Relaxed structures from a DFT study of a regular Si-O bond near the interface of SiO2 on the polar faces of 4H-SiC

They can include metastable forms and reference structures, such as a clean host or a free molecule. Learned potentials proposed many of the starting structures, and made any amorphous part.

A reaction's end (C91H10O63Si120), relaxed in r2SCAN:
284
Lattice="11.0972 0 0 -0.4268 11.089 0 -0.8096 0.6209 25.9901" pbc="T T T"
C 4.061 4.639 0.498
C 4.929 1.639 0.64
C 3.171 7.627 0.62
C 7.962 1.043 0.727
C 0.973 5.303 0.721
C 6.159 6.865 0.693
C 8.276 9.029 0.695
C 10.852 0.108 0.765
C 1.885 2.383 0.752
C 10.013 3.054 0.783
C 7.033 3.891 0.77
C 9.184 6.068 0.807
C 0.183 8.289 0.796
C 5.303 9.818 0.776
C 2.318 10.56 0.752
Si 3.624 2.901 1.227
Si 2.754 5.855 1.164
Si 6.596 2.176 1.339
Si 5.738 5.132 1.286
Si 7.854 7.322 1.344
Si 4.878 8.087 1.325
Si 1.896 8.819 1.335
Si 7.034 10.323 1.262
Si 1.46 0.661 1.374
Si 0.606 3.58 1.377
Si 8.737 4.319 1.384
Si -0.225 6.585 1.428
Si 9.983 9.498 1.373
Si 4.033 11.044 1.354
Si 9.633 1.365 1.489
C 2.751 5.843 3.119
C 6.594 2.151 3.227
C 3.62 2.899 3.156
C 5.729 5.111 3.187
C 7.876 7.319 3.227
C 4.878 8.072 3.209
C 1.905 8.805 3.224
C 7.034 10.312 3.184
C 4.035 11.036 3.233
C 1.469 0.668 3.254
C 9.602 1.387 3.323
C 0.62 3.609 3.255
C 8.735 4.356 3.256
C -0.221 6.571 3.281
C 10 9.519 3.254
Si 3.185 1.178 3.85
Si 5.31 3.386 3.834
Si 2.341 4.125 3.815
Si 7.438 5.594 3.847
Si 4.449 6.341 3.816
Si 1.497 7.071 3.844
Si 6.592 8.571 3.829
Si 6.171 0.428 3.853
Si 0.211 1.895 3.913
Si 8.298 2.632 3.882
Si 10.445 4.843 3.885
Si 9.582 7.803 3.882
Si 3.607 9.306 3.857
Si 0.619 10.025 3.873
Si 8.726 10.75 3.891
C 6.17 0.416 5.747
C 5.313 3.379 5.737
C 2.344 4.124 5.728
C 7.442 5.594 5.739
C 4.455 6.342 5.721
C 1.494 7.072 5.741
C 6.59 8.564 5.729
C 3.185 1.171 5.753
C 0.201 1.895 5.788
C 8.297 2.63 5.763
C 10.443 4.847 5.763
C 9.585 7.805 5.764
C 3.608 9.303 5.753
C 0.622 10.028 5.768
C 8.724 10.753 5.772
Si 1.482 0.667 6.398
Si 9.579 1.393 6.381
Si 6.586 2.136 6.373
Si 3.613 2.891 6.381
Si 0.64 3.626 6.376
Si 8.728 4.359 6.367
Si 5.73 5.109 6.355
Si 2.764 5.843 6.376
Si -0.215 6.576 6.366
Si 7.865 7.326 6.357
Si 4.885 8.066 6.365
Si 1.908 8.797 6.384
Si 10.011 9.53 6.393
Si 7.015 10.276 6.39
Si 4.037 11.025 6.385
C 8.732 4.355 8.244
C 5.727 5.11 8.239
C -0.211 6.58 8.242
C 7.862 7.331 8.233
C 1.48 0.669 8.288
C 9.577 1.39 8.254
C 6.582 2.126 8.257
C 3.614 2.884 8.281
C 0.645 3.626 8.254
C 2.761 5.84 8.275
C 4.887 8.063 8.261
C 1.908 8.796 8.275
C 10.012 9.534 8.278
C 7.014 10.279 8.282
C 4.035 11.02 8.283
Si 10.04 3.105 8.849
Si 6.993 3.857 8.835
Si 9.163 6.112 8.823
Si 7.875 0.917 8.914
Si 4.883 1.65 8.938
Si 1.911 2.399 8.923
Si 4.035 4.607 8.915
Si 1.055 5.344 8.906
Si 6.163 6.83 8.885
Si 3.189 7.565 8.914
Si 0.199 8.3 8.898
Si 8.297 9.045 8.9
Si 5.309 9.783 8.92
Si 2.333 10.522 8.915
Si -0.663 11.266 8.906
C 10.051 3.092 10.711
C 6.984 3.848 10.687
C 9.162 6.116 10.671
C 7.878 0.921 10.826
C 1.909 2.407 10.83
C 4.038 4.607 10.824
C 1.054 5.338 10.814
C 6.164 6.828 10.782
C 3.192 7.565 10.821
C 0.195 8.293 10.788
C 8.296 9.044 10.795
C 5.31 9.782 10.827
C 2.328 10.522 10.805
C -0.667 11.273 10.798
C 4.88 1.648 10.869
Si 8.732 4.352 11.103
Si 1.472 0.673 11.414
Si 5.771 5.091 11.393
Si -0.255 6.556 11.39
Si 7.88 7.296 11.383
Si 1.897 8.797 11.423
Si 10.015 9.542 11.395
Si 7.021 10.277 11.444
Si 9.587 1.422 11.457
Si 6.606 2.164 11.453
Si 3.602 2.899 11.503
Si 0.604 3.618 11.457
Si 2.764 5.84 11.456
Si 4.9 8.058 11.466
Si 4.022 10.995 11.484
C 8.738 4.334 12.828
C 1.476 0.674 13.272
C 5.814 5.079 13.275
C -0.281 6.525 13.286
C 7.9 7.266 13.275
C 1.878 8.793 13.3
C 10.018 9.555 13.263
C 7.02 10.275 13.336
C 9.582 1.445 13.441
C 6.619 2.177 13.384
C 0.563 3.621 13.412
C 2.781 5.854 13.363
C 4.917 8.05 13.411
C 4.021 10.977 13.411
C 3.583 2.918 13.469
Si 7.637 5.436 13.801
Si 9.601 7.804 13.823
Si 8.355 2.877 13.888
Si 10.195 4.79 13.853
Si 4.55 6.295 13.929
Si 1.418 7.067 13.898
Si 0.617 10.041 13.893
Si 8.73 10.767 13.942
Si 6.172 0.43 13.969
Si 3.162 1.144 13.971
Si 0.224 1.871 14.001
Si 5.348 3.412 13.972
Si 2.244 4.191 14.048
Si 6.662 8.518 13.963
Si 3.555 9.211 14.045
C 8.72 4.41 15.153
H 1.25 7.138 15.344
O 9.555 7.91 15.45
O 0.666 10.211 15.541
O 6.076 0.466 15.585
O 2.954 1.023 15.603
O 5.515 3.629 15.605
O 4.776 6.161 15.561
O 6.994 8.535 15.596
O 8.742 10.483 15.574
O 0.424 1.66 15.665
O 1.982 4.473 15.665
O 3.325 8.933 15.666
Si 8.503 8.957 16.113
Si 1.526 0.545 16.23
H 8.701 4.457 16.239
Si 5.174 4.915 16.533
H 10.41 1.85 17.145
Si 2.382 5.122 17.105
O 2.413 6.74 17.104
Si 3.059 8.233 17.124
Si 6.197 0.761 17.153
O 7.45 1.754 17.38
O 3.865 4.562 17.416
O 4.866 1.503 17.723
O 6.255 5.296 17.668
O 8.815 8.844 17.661
O 4.514 8.139 17.813
O 1.216 11.507 17.832
O 5.979 10.398 17.852
O 10.027 1.641 18.008
O 2.075 9.104 18.074
O 1.487 4.565 18.334
Si 8.593 2.231 18.419
O 8.684 3.854 18.461
Si 5.547 9.049 18.642
H 8.647 10.753 18.66
O 8.965 6.483 18.75
Si 1.471 10.331 18.948
Si 8.399 7.983 18.951
O 6.787 8.09 19.03
Si 4.55 2.226 19.144
H 8.026 10.719 19.051
O 2.988 2.602 19.312
Si 5.865 5.054 19.265
O 5.473 3.499 19.429
Si 8.682 5.085 19.51
Si 1.881 3.712 19.671
H 4.814 5.951 19.734
O 0.052 10.045 19.661
O 8.156 1.691 19.881
O 4.845 9.526 20.005
O 0.537 3.008 20.238
O 7.205 5.248 20.156
O 2.507 10.672 20.17
O 4.993 1.144 20.253
O 9.044 8.604 20.283
O 9.767 4.832 20.671
Si 4.063 10.762 20.669
Si 10.07 9.725 20.825
O 2.435 4.691 20.873
Si 8.679 1.235 21.334
Si -0.499 3.614 21.341
O 9.225 11.022 21.307
O 1.051 6.745 21.743
O 9.591 2.475 21.845
O -0.253 9.063 22.087
O 7.353 0.971 22.245
Si 1.664 5.3 22.17
O 4.523 10.696 22.222
O 0.429 4.273 22.516
Si 0.185 7.67 22.755
Si 5.621 11.543 23.079
O 9.965 6.811 23.198
O 2.552 5.57 23.496
O 5.216 1.586 23.844
O 1.133 7.94 24.047
O 8.841 4.466 24.097
O 4.072 3.708 24.208
O 9.79 2.043 24.349
O 5.094 5.988 24.312
O 3.937 8.177 24.263
O 6.679 8.252 24.273
O 2.4 10.122 24.332
O 8.703 10.389 24.328
O 6.152 10.656 24.309
O -0.001 11.226 24.333
O 2.611 1.586 24.362
Si 9.596 5.886 24.465
Si 3.68 5.192 24.601
Si 4.06 2.216 24.749
Si 5.326 7.515 24.816
Si 2.444 8.565 24.761
Si 7.314 9.678 24.832
Si 1.5 11.318 24.9
Si 9.637 11.627 24.893
Si 8.804 3.131 25.048
O 7.451 2.147 25.318
O -0.088 5.673 25.279
O 8.551 6.769 25.348
H 0.993 3.014 25.647
H 6.257 4.5 25.665
H -0.647 8.863 25.691
H 4.461 10.45 25.673

A reaction's end (C91H10O63Si120), relaxed in r2SCAN:
284
Lattice="11.0972 0 0 -0.4268 11.089 0 -0.8096 0.6209 25.9901" pbc="T T T"
C 4.083 4.626 0.487
C 4.958 1.624 0.625
C 3.193 7.617 0.617
C 7.985 1.034 0.72
C 1.906 2.37 0.746
C 0.995 5.293 0.721
C 6.179 6.853 0.689
C 8.296 9.019 0.688
C 2.343 10.55 0.748
C 10.877 0.094 0.766
C 10.035 3.044 0.782
C 7.055 3.881 0.766
C 9.204 6.059 0.808
C 0.204 8.277 0.794
C 5.329 9.806 0.764
Si 3.648 2.887 1.214
Si 2.776 5.844 1.159
Si 6.619 2.165 1.333
Si 5.759 5.12 1.28
Si 7.873 7.313 1.342
Si 4.9 8.076 1.32
Si 1.917 8.808 1.331
Si 7.056 10.313 1.256
Si 4.059 11.033 1.345
Si 1.483 0.649 1.371
Si 0.628 3.569 1.373
Si 8.758 4.308 1.382
Si -0.204 6.575 1.428
Si 10.003 9.485 1.371
Si 9.656 1.353 1.485
C 3.64 2.886 3.146
C 2.77 5.831 3.114
C 6.613 2.139 3.221
C 5.747 5.1 3.182
C 7.893 7.308 3.224
C 4.897 8.061 3.204
C 1.924 8.793 3.22
C 7.053 10.301 3.178
C 4.056 11.024 3.226
C 1.489 0.656 3.25
C 9.62 1.375 3.319
C 0.639 3.597 3.251
C 8.754 4.345 3.254
C -0.203 6.559 3.28
C 10.018 9.506 3.251
Si 6.19 0.417 3.848
Si 3.205 1.167 3.843
Si 5.328 3.375 3.828
Si 2.36 4.113 3.808
Si 7.455 5.582 3.843
Si 4.467 6.329 3.811
Si 1.516 7.059 3.841
Si 6.61 8.56 3.825
Si 0.229 1.883 3.909
Si 8.316 2.62 3.878
Si 10.464 4.831 3.882
Si 9.599 7.791 3.88
Si 3.625 9.295 3.852
Si 0.637 10.013 3.869
Si 8.745 10.738 3.887
C 6.186 0.404 5.741
C 3.201 1.16 5.747
C 5.329 3.368 5.731
C 2.359 4.112 5.722
C 7.457 5.582 5.735
C 4.469 6.33 5.716
C 1.509 7.059 5.737
C 6.606 8.552 5.725
C 3.624 9.29 5.747
C 0.217 1.884 5.783
C 8.312 2.618 5.759
C 10.458 4.835 5.76
C 9.6 7.793 5.762
C 0.638 10.016 5.763
C 8.74 10.741 5.768
Si 1.497 0.655 6.392
Si 9.594 1.382 6.376
Si 6.601 2.125 6.367
Si 3.629 2.88 6.375
Si 0.655 3.615 6.372
Si 8.742 4.348 6.363
Si 5.744 5.098 6.351
Si 2.778 5.83 6.372
Si -0.201 6.564 6.364
Si 7.879 7.313 6.354
Si 4.9 8.053 6.361
Si 1.923 8.784 6.379
Si 10.026 9.518 6.389
Si 7.03 10.264 6.385
Si 4.053 11.013 6.379
C 9.59 1.378 8.248
C 8.742 4.344 8.241
C 5.738 5.098 8.236
C -0.201 6.568 8.24
C 7.874 7.317 8.23
C 1.492 0.657 8.282
C 6.593 2.115 8.25
C 3.626 2.873 8.275
C 0.657 3.615 8.251
C 2.772 5.828 8.272
C 4.899 8.049 8.257
C 1.92 8.783 8.27
C 10.025 9.521 8.272
C 7.028 10.266 8.277
C 4.048 11.007 8.275
Si 10.05 3.094 8.843
Si 7.003 3.846 8.832
Si 9.174 6.1 8.823
Si 7.886 0.905 8.906
Si 4.894 1.639 8.931
Si 1.922 2.388 8.916
Si 4.045 4.595 8.913
Si 1.065 5.334 8.905
Si 6.176 6.817 8.885
Si 3.201 7.552 8.91
Si 0.21 8.287 8.896
Si 8.311 9.03 8.894
Si 5.32 9.769 8.912
Si 2.344 10.509 8.905
Si -0.652 11.252 8.901
C 10.057 3.081 10.704
C 6.991 3.837 10.684
C 9.17 6.103 10.673
C 7.886 0.909 10.815
C 1.916 2.394 10.821
C 4.046 4.595 10.823
C 1.059 5.331 10.816
C 6.174 6.814 10.786
C 3.201 7.552 10.817
C 0.203 8.28 10.788
C 8.309 9.026 10.786
C 5.318 9.767 10.816
C 2.337 10.508 10.792
C -0.659 11.258 10.794
C 4.887 1.636 10.86
Si 8.739 4.339 11.104
Si 1.484 0.658 11.402
Si 9.594 1.41 11.445
Si 6.611 2.153 11.444
Si 0.61 3.608 11.445
Si 5.777 5.077 11.397
Si -0.252 6.548 11.399
Si 7.891 7.283 11.39
Si 1.906 8.786 11.415
Si 10.023 9.525 11.397
Si 7.035 10.26 11.421
Si 3.607 2.885 11.498
Si 2.772 5.83 11.455
Si 4.907 8.044 11.463
Si 4.03 10.982 11.471
C 8.74 4.322 12.829
C 1.491 0.658 13.257
C 5.817 5.063 13.283
C -0.286 6.52 13.306
C 7.906 7.253 13.291
C 1.885 8.783 13.291
C 10.024 9.539 13.27
C 7.039 10.254 13.296
C 9.591 1.436 13.423
C 6.621 2.167 13.376
C 0.566 3.61 13.39
C 2.785 5.844 13.363
C 4.92 8.036 13.411
C 4.029 10.964 13.391
C 3.582 2.904 13.464
Si 7.638 5.418 13.808
Si 6.195 0.41 13.923
Si 8.358 2.859 13.885
Si 10.199 4.774 13.852
Si 4.556 6.279 13.942
Si 1.422 7.061 13.894
Si 9.596 7.802 13.869
Si 6.665 8.512 13.947
Si 0.624 10.031 13.886
Si 8.736 10.762 13.926
Si 3.176 1.128 13.968
Si 0.239 1.857 13.966
Si 5.345 3.392 13.978
Si 2.238 4.18 14.036
Si 3.559 9.204 14.033
C 8.725 4.386 15.155
H 1.247 7.157 15.335
O 6.199 0.444 15.546
O 9.512 7.939 15.506
O 0.674 10.201 15.534
O 2.977 0.999 15.602
O 0.466 1.656 15.62
O 5.471 3.599 15.613
O 1.933 4.476 15.645
O 4.774 6.135 15.577
O 6.963 8.586 15.589
O 8.741 10.512 15.561
O 3.331 8.949 15.661
H 5.843 10.679 16.003
Si 8.464 9.015 16.145
Si 1.543 0.532 16.224
H 8.707 4.434 16.241
Si 5.118 4.868 16.551
H 10.459 1.97 16.871
Si 2.316 5.141 17.081
O 2.388 6.753 17.058
Si 3.023 8.242 17.109
O 3.783 4.55 17.413
O 7.493 1.825 17.533
O 6.181 5.202 17.72
O 8.665 8.997 17.725
O 5.978 10.341 17.706
O 10.162 1.845 17.784
O 4.465 8.132 17.826
O 1.211 11.484 17.827
O 4.854 1.514 18.017
Si 6.348 0.85 18.145
O 2.027 9.086 18.072
O 1.359 4.672 18.3
Si 8.781 2.334 18.395
O 8.753 3.953 18.559
Si 5.473 9.084 18.627
O 8.879 6.612 18.858
Si 1.403 10.301 18.948
Si 8.294 8.11 19.022
O 6.679 8.138 19.124
O 2.738 2.648 19.215
Si 4.306 2.317 19.33
Si 5.75 5.087 19.319
H 6.584 0.755 19.572
O 5.213 3.599 19.641
Si 1.694 3.792 19.632
Si 8.614 5.189 19.591
O -0.046 10.032 19.609
H 4.76 6.085 19.709
O 8.616 1.607 19.821
O 4.729 9.758 19.871
O 0.329 3.15 20.219
O 7.11 5.256 20.182
O 2.357 10.586 20.248
O 8.888 8.798 20.345
O 4.51 1.331 20.594
Si 3.899 10.823 20.746
O 2.354 4.688 20.843
O 9.645 4.988 20.816
Si 10.063 9.776 20.865
Si 8.775 1.264 21.373
Si -0.616 3.736 21.413
O 9.372 11.101 21.486
O 1.069 6.753 21.751
O 9.484 2.602 21.952
O 7.347 0.959 22.12
O -0.228 9.042 22.059
Si 1.656 5.301 22.177
O 4.559 10.608 22.218
O 0.398 4.316 22.556
Si 0.2 7.67 22.761
Si 5.649 11.521 23.025
O 9.977 6.826 23.211
O 2.581 5.542 23.48
O 5.236 1.558 23.797
O 1.151 7.941 24.05
O 8.864 4.464 24.104
O 4.121 3.696 24.202
O 5.119 5.98 24.303
O 3.954 8.162 24.259
O 6.693 8.251 24.268
O 2.43 10.116 24.328
O 8.75 10.36 24.337
O 6.223 10.674 24.263
O 0.031 11.218 24.33
O 2.642 1.578 24.352
O 9.814 2.026 24.364
Si 9.614 5.886 24.47
Si 3.71 5.176 24.59
Si 4.1 2.197 24.726
Si 5.346 7.506 24.812
Si 2.466 8.559 24.761
Si 7.344 9.67 24.823
Si 1.53 11.312 24.897
Si 9.67 11.609 24.898
Si 8.826 3.123 25.048
O 7.464 2.148 25.311
O -0.068 5.672 25.279
O 8.565 6.765 25.35
H 1.01 3 25.641
H 6.28 4.49 25.661
H -0.628 8.85 25.689
H 4.489 10.439 25.661

A reaction's end (C91H10O63Si120), relaxed in HSE06:
284
Lattice="11.0972 0 0 -0.4268 11.089 0 -0.8096 0.6209 25.9901" pbc="T T T"
C 4.058 4.639 0.511
C 3.166 7.627 0.636
C 7.964 1.051 0.741
C 4.932 1.639 0.657
C 0.969 5.303 0.733
C 6.154 6.866 0.712
C 8.272 9.034 0.712
C 10.851 0.113 0.787
C 1.885 2.383 0.772
C 10.013 3.056 0.808
C 7.031 3.893 0.788
C 9.184 6.07 0.814
C 0.181 8.291 0.816
C 5.304 9.821 0.79
C 2.317 10.563 0.772
Si 3.626 2.901 1.242
Si 2.751 5.855 1.18
Si 5.735 5.132 1.301
Si 4.874 8.089 1.34
Si 7.033 10.33 1.28
Si 1.459 0.663 1.394
Si 6.596 2.178 1.359
Si 0.607 3.582 1.397
Si 8.736 4.323 1.401
Si -0.227 6.586 1.445
Si 7.853 7.324 1.356
Si 1.894 8.821 1.353
Si 9.98 9.5 1.39
Si 4.034 11.046 1.37
Si 9.633 1.367 1.511
C 2.75 5.844 3.129
C 6.593 2.152 3.243
C 3.62 2.9 3.168
C 5.726 5.112 3.2
C 7.875 7.32 3.237
C 4.876 8.074 3.221
C 1.905 8.806 3.239
C 7.034 10.314 3.197
C 4.035 11.038 3.247
C 1.469 0.668 3.27
C 9.601 1.388 3.342
C 0.619 3.61 3.272
C 8.734 4.358 3.271
C -0.222 6.572 3.296
C 9.998 9.521 3.268
Si 5.309 3.388 3.846
Si 2.342 4.126 3.826
Si 4.447 6.342 3.825
Si 6.591 8.573 3.837
Si 6.17 0.43 3.865
Si 3.185 1.18 3.861
Si 0.21 1.895 3.927
Si 8.297 2.633 3.894
Si 10.444 4.844 3.896
Si 7.436 5.595 3.857
Si 1.497 7.072 3.854
Si 9.58 7.803 3.892
Si 3.606 9.308 3.868
Si 0.618 10.026 3.885
Si 8.725 10.75 3.904
C 5.312 3.38 5.744
C 2.344 4.124 5.734
C 7.441 5.595 5.746
C 4.453 6.343 5.727
C 1.494 7.072 5.747
C 6.589 8.565 5.734
C 6.169 0.416 5.755
C 3.184 1.172 5.761
C 0.201 1.895 5.797
C 8.296 2.63 5.772
C 10.443 4.847 5.772
C 9.584 7.806 5.771
C 3.607 9.304 5.76
C 0.621 10.028 5.776
C 8.723 10.753 5.781
Si 1.482 0.667 6.403
Si 9.578 1.393 6.385
Si 6.585 2.136 6.377
Si 3.613 2.892 6.386
Si 0.641 3.627 6.38
Si 8.727 4.359 6.371
Si 5.728 5.11 6.358
Si 2.763 5.843 6.381
Si -0.215 6.577 6.369
Si 7.863 7.327 6.36
Si 4.884 8.066 6.369
Si 1.908 8.797 6.388
Si 10.01 9.53 6.398
Si 7.014 10.276 6.395
Si 4.037 11.025 6.39
C 8.731 4.355 8.246
C 5.726 5.11 8.239
C -0.21 6.58 8.242
C 7.861 7.332 8.233
C 1.48 0.668 8.291
C 9.576 1.389 8.255
C 6.58 2.124 8.258
C 3.614 2.884 8.283
C 0.646 3.626 8.255
C 2.761 5.84 8.275
C 4.886 8.064 8.261
C 1.908 8.796 8.276
C 10.012 9.534 8.279
C 7.013 10.279 8.284
C 4.035 11.02 8.285
Si 10.041 3.103 8.845
Si 6.991 3.856 8.831
Si 9.163 6.113 8.816
Si 7.874 0.916 8.914
Si 4.882 1.65 8.939
Si 1.911 2.399 8.922
Si 4.034 4.606 8.914
Si 1.054 5.343 8.904
Si 6.163 6.83 8.882
Si 3.189 7.564 8.912
Si 0.199 8.299 8.896
Si 8.296 9.045 8.898
Si 5.308 9.783 8.919
Si 2.333 10.521 8.914
Si -0.664 11.265 8.904
C 10.053 3.088 10.703
C 6.982 3.845 10.679
C 9.163 6.116 10.661
C 7.878 0.92 10.822
C 1.909 2.406 10.826
C 4.038 4.605 10.818
C 1.054 5.336 10.808
C 6.163 6.827 10.775
C 3.192 7.564 10.815
C 0.195 8.292 10.782
C 8.295 9.043 10.789
C 5.309 9.781 10.822
C 2.328 10.521 10.801
C -0.668 11.272 10.793
C 4.88 1.647 10.866
Si 8.732 4.35 11.082
Si 1.472 0.672 11.404
Si 6.605 2.163 11.446
Si 0.604 3.617 11.45
Si 5.771 5.09 11.382
Si 2.764 5.839 11.446
Si -0.255 6.554 11.38
Si 7.881 7.294 11.371
Si 1.897 8.796 11.413
Si 10.014 9.54 11.384
Si 7.02 10.277 11.435
Si 9.586 1.421 11.451
Si 3.601 2.898 11.498
Si 4.899 8.057 11.457
Si 4.022 10.995 11.48
C 8.739 4.33 12.804
C 10.018 9.552 13.249
C 1.475 0.673 13.26
C 5.817 5.078 13.261
C 2.782 5.852 13.349
C -0.28 6.52 13.271
C 7.9 7.261 13.258
C 1.878 8.791 13.287
C 7.019 10.274 13.325
C 9.581 1.443 13.429
C 6.62 2.176 13.375
C 0.562 3.619 13.4
C 4.916 8.049 13.397
C 4.021 10.976 13.405
C 3.582 2.918 13.46
Si 10.193 4.787 13.831
Si 7.639 5.431 13.778
Si 9.6 7.8 13.805
Si 8.356 2.877 13.866
Si 4.552 6.292 13.913
Si 1.419 7.064 13.882
Si 6.663 8.514 13.942
Si 0.616 10.04 13.876
Si 8.73 10.76 13.927
Si 6.173 0.429 13.962
Si 3.159 1.143 13.96
Si 0.222 1.868 13.987
Si 5.35 3.414 13.958
Si 2.242 4.192 14.035
Si 3.554 9.208 14.032
C 8.721 4.407 15.12
H 1.252 7.131 15.328
O 9.555 7.901 15.43
O 4.78 6.159 15.541
O 0.663 10.21 15.52
O 6.084 0.469 15.579
O 2.945 1.021 15.588
O 0.421 1.655 15.647
O 5.518 3.636 15.587
O 1.977 4.482 15.649
O 6.995 8.525 15.571
O 8.742 10.467 15.555
O 3.322 8.931 15.651
Si 8.5 8.942 16.09
Si 1.519 0.54 16.211
H 8.705 4.453 16.205
Si 5.173 4.917 16.514
Si 6.206 0.762 17.147
H 10.408 1.892 17.11
Si 2.383 5.13 17.086
O 2.42 6.745 17.082
Si 3.057 8.239 17.111
O 7.461 1.746 17.375
O 3.862 4.565 17.39
O 8.796 8.815 17.637
O 4.878 1.505 17.719
O 6.242 5.296 17.657
O 4.507 8.166 17.808
O 1.208 11.49 17.813
O 5.992 10.405 17.852
O 10.044 1.698 17.982
O 2.063 9.096 18.061
O 1.496 4.585 18.323
Si 8.598 2.236 18.411
O 8.652 3.857 18.465
Si 5.547 9.062 18.641
H 8.776 10.796 18.606
O 8.953 6.478 18.765
Si 8.388 7.978 18.941
Si 1.468 10.323 18.936
O 6.778 8.096 19.029
H 8.138 10.733 18.968
Si 4.541 2.232 19.131
O 2.981 2.612 19.289
Si 5.848 5.056 19.251
O 5.458 3.503 19.42
Si 8.658 5.081 19.518
Si 1.881 3.726 19.656
H 4.793 5.953 19.715
O 0.059 10.04 19.665
O 8.183 1.671 19.869
O 4.851 9.542 20.003
O 4.97 1.156 20.247
O 0.534 3.028 20.216
O 7.179 5.253 20.152
O 2.509 10.665 20.151
O 9.039 8.609 20.262
O 9.736 4.811 20.68
Si 4.058 10.771 20.662
Si 10.071 9.712 20.819
O 2.437 4.691 20.865
Si 8.688 1.221 21.327
Si -0.5 3.606 21.331
O 9.222 11.002 21.308
O 9.613 2.45 21.839
O 1.056 6.732 21.758
O -0.262 9.036 22.079
O 7.354 0.973 22.232
Si 1.669 5.286 22.17
O 4.523 10.712 22.213
O 0.433 4.261 22.501
Si 0.188 7.657 22.764
Si 5.625 11.549 23.073
O 9.975 6.799 23.222
O 2.554 5.54 23.5
O 5.221 1.583 23.852
O 1.14 7.94 24.049
O 8.84 4.465 24.13
O 4.093 3.707 24.234
O 5.085 5.996 24.33
O 3.932 8.183 24.285
O 6.674 8.256 24.303
O 6.16 10.658 24.297
O 2.622 1.586 24.384
O 9.774 2.041 24.369
O 2.389 10.124 24.354
O 8.706 10.39 24.36
O -0.001 11.243 24.358
Si 9.596 5.883 24.491
Si 3.68 5.188 24.613
Si 4.071 2.213 24.764
Si 5.318 7.52 24.837
Si 2.439 8.569 24.777
Si 7.31 9.684 24.848
Si 1.499 11.324 24.922
Si 9.635 11.631 24.918
Si 8.801 3.13 25.077
O -0.094 5.675 25.311
O 7.449 2.151 25.356
O 8.556 6.766 25.372
H 0.992 3.011 25.669
H 6.254 4.502 25.684
H -0.649 8.868 25.712
H 4.465 10.453 25.688
